Relaxed surfaces of ClBF8 (Amm2)

Miller indices refer to the conventional cell with roughly a = 5.5 Å, b = 7.0 Å, c = 6.3 Å. A slab's termination, or an adsorbate's site, needn't be the most stable one. Unless it was free, the lattice is the bulk crystal's, which may come from another functional.

A (010) slab (4 B, 4 Cl and 32 F atoms), relaxed in r2SCAN+rVV10 with the first 16 atoms held:
40
Lattice="5.596 0 0 0 6.2222 0 0 0 27.0373" pbc="T T F"
F 1.172 2.16 11.82
F 4.424 2.16 11.82
Cl 0 3.2 11.82
F 1.64 4.777 11.82
F 3.956 4.777 11.82
B 2.798 5.618 11.82
F 2.798 0.161 12.961
F 0 3.135 13.473
F 0 0.024 13.564
F 2.798 3.272 14.076
Cl 0 0.089 15.217
F 1.64 1.665 15.217
F 3.956 1.665 15.217
B 2.798 2.506 15.217
F 1.172 5.271 15.217
F 4.424 5.271 15.217
F 0 6.18 6.807
F 2.798 3.574 7.504
F 1.645 1.713 8.128
F 3.951 1.713 8.128
Cl 0 0.161 8.439
B 2.798 2.531 8.392
F 1.172 5.343 8.524
F 4.424 5.343 8.524
F 2.798 2.95 9.695
F 0 0.218 10.101
F 0 3.138 10.163
F 2.798 0.157 10.675
F 2.798 3.268 16.362
F 0 0.027 16.874
F 0 3.329 16.937
F 2.798 6.062 17.342
F 1.172 2.232 18.513
F 4.424 2.232 18.513
Cl 0 3.272 18.599
B 2.798 5.642 18.645
F 1.645 4.824 18.91
F 3.951 4.824 18.91
F 2.798 0.463 19.534
F 0 3.069 20.231

A (031) slab (5 B, 5 Cl and 40 F atoms), relaxed in r2SCAN+rVV10 with the first 20 atoms held:
50
Lattice="5.596 0 0 0 9.9323 0 0 0 25.7893" pbc="T T F"
F 2.798 4.027 11.043
F 2.798 7.332 11.026
Cl 0 0.646 11.06
F 1.172 9.601 11.415
F 4.424 9.601 11.415
F 0 4.106 11.657
B 2.798 7.003 12.361
F 0 1.151 12.635
F 1.64 6.213 12.648
F 3.956 6.213 12.648
F 2.798 1.485 13.155
Cl 0 4.731 13.188
F 2.798 8.113 13.172
F 1.172 3.754 13.544
F 4.424 3.754 13.544
F 0 8.191 13.785
B 2.798 1.156 14.489
F 1.64 0.366 14.777
F 3.956 0.366 14.777
F 0 5.236 14.763
F 2.798 8.992 6.757
F 2.798 6.704 7.023
F 0 6.068 7.177
B 2.798 7.939 7.592
F 1.648 8.043 8.491
F 3.948 8.043 8.491
Cl 0 6.542 8.739
F 2.798 3.241 8.904
F 1.157 5.502 9.033
F 4.439 5.502 9.033
F 0 0.045 9.55
B 2.798 2.926 10.217
F 0 6.912 10.396
F 1.642 2.117 10.535
F 3.954 2.117 10.535
F 2.798 2.247 15.333
Cl 0 8.811 15.275
F 2.798 5.156 15.427
F 1.171 7.84 15.658
F 4.425 7.84 15.658
F 0 2.598 15.79
B 2.798 5.231 16.78
F 0 9.326 16.887
F 1.647 4.552 17.34
F 3.949 4.552 17.34
F 2.798 6.513 17.262
Cl 0 3.007 17.38
F 1.168 1.964 17.596
F 4.428 1.964 17.596
F 0 3.248 19.023

A (122) slab (6 B, 6 Cl and 48 F atoms), relaxed in r2SCAN+rVV10 with the first 24 atoms held:
60
Lattice="4.6065 0 0 0.4043 12.0961 0 0 0 27.1324" pbc="T T F"
F 2.43 10.67 11.016
F 2.673 5.823 11.142
F 2.563 1.279 11.793
F 4.441 2.514 11.871
F 0.394 7.304 11.851
B 2.105 10.164 12.251
F 2.673 8.857 12.386
F 0.747 10.086 12.442
Cl 3.738 6.899 12.84
F 2.026 3.752 13.139
F 4.441 5.524 13.105
F 2.673 11 13.264
F 2.563 6.457 13.916
F 4.596 0.386 13.973
F 4.441 7.692 13.994
B 1.701 3.245 14.374
F 2.269 1.938 14.509
F 0.342 3.167 14.565
Cl 3.738 12.076 14.962
F 4.441 10.701 15.228
F 2.026 8.93 15.262
F 2.269 4.082 15.387
F 2.563 11.635 16.039
F 4.036 0.773 16.117
F 2.516 12.079 6.559
F 0.582 8.699 7.445
B 2.199 12.061 7.824
F 3.162 9.893 7.967
F 1.027 11.647 8.237
Cl 3.882 8.393 8.472
F 2.62 0.53 8.705
F 2.346 5.324 8.933
F 4.677 7.074 9.074
F 2.689 8.208 9.628
F 4.66 9.275 9.559
F 0.372 2.162 9.724
B 2.082 4.937 10.199
F 2.744 3.593 10.381
F 0.769 4.757 10.501
Cl 3.729 1.74 10.716
F 4.449 0.356 10.972
F 4.45 5.681 16.03
F 2.104 6.984 16.498
B 1.663 8.46 16.489
F 0.307 8.398 16.654
Cl 3.222 5.327 17.063
F 4.02 4.022 17.521
F 2.31 9.052 17.541
F 1.998 2.053 17.56
F 3.905 6.258 18.132
F 4.775 10.98 18.111
F 2.057 4.962 18.245
B 1.497 2.028 18.779
F 0.248 1.648 18.944
F 2.763 11.863 19.141
Cl 3.708 10.408 19.3
F 4.717 9.109 19.589
F 2.188 2.489 19.791
F 4.595 11.235 20.341
F 2.762 9.958 20.621
